Relaxed crystal structures

Bi3VO7 (P-1), relaxed in r2SCAN:
{"group": "P-1", "cell": {"a": 5.735, "b": 8.55, "c": 14.206, "alpha": 81.47, "beta": 86.57, "gamma": 88.27}, "sites": [["Bi", "2i", 0.1842, 0.0118, 0.3929], ["Bi", "2i", 0.1896, 0.2445, 0.1292], ["Bi", "2i", 0.248, 0.6114, 0.3097], ["Bi", "2i", 0.257, 0.8641, 0.0445], ["Bi", "2i", 0.2928, 0.7343, 0.6562], ["Bi", "2i", 0.3324, 0.0754, 0.7865], ["V", "2i", 0.2414, 0.4605, 0.8669], ["V", "2i", 0.2605, 0.3115, 0.5488], ["O", "2i", 0.0199, 0.0531, 0.0838], ["O", "2i", -0.0064, 0.8292, 0.7334], ["O", "2i", 0.0136, 0.2346, 0.617], ["O", "2i", 0.0311, 0.4176, 0.7942], ["O", "2i", 0.1389, 0.6215, 0.9189], ["O", "2i", 0.1736, 0.9266, 0.5559], ["O", "2i", 0.2414, 0.5051, 0.5368], ["O", "2i", 0.302, 0.2478, 0.4371], ["O", "2i", 0.3038, 0.2974, 0.9461], ["O", "2i", 0.3223, 0.8178, 0.2139], ["O", "2i", 0.5134, 0.4859, 0.2046], ["O", "2i", 0.5098, 0.117, 0.2714], ["O", "2i", 0.5114, 0.7535, 0.3804], ["O", "2i", 0.4876, 0.9645, 0.915]]}

Bi2Si3O9 (P63/m), relaxed in r2SCANh:
{"group": "P6_3/m", "cell": {"a": 6.837, "c": 9.477}, "sites": [["Bi", "4f", "1/3", "2/3", 0.0248], ["Si", "6h", 0.2792, 0.0661, 0.25], ["O", "6h", 0.0571, 0.8112, 0.25], ["O", "12i", 0.0806, 0.6648, 0.6086]]}

Bi2MgHfO6 (R3), relaxed in r2SCAN:
{"group": "R3", "cell": {"a": 5.723, "c": 14.337}, "sites": [["Bi", "3a", 0, 0, 0], ["Bi", "3a", 0, 0, 0.5026], ["Mg", "3a", 0, 0, 0.2168], ["Hf", "3a", 0, 0, 0.7174], ["O", "9b", 0.0991, 0.3613, 0.2807], ["O", "9b", 0.1047, 0.7501, 0.7809]]}
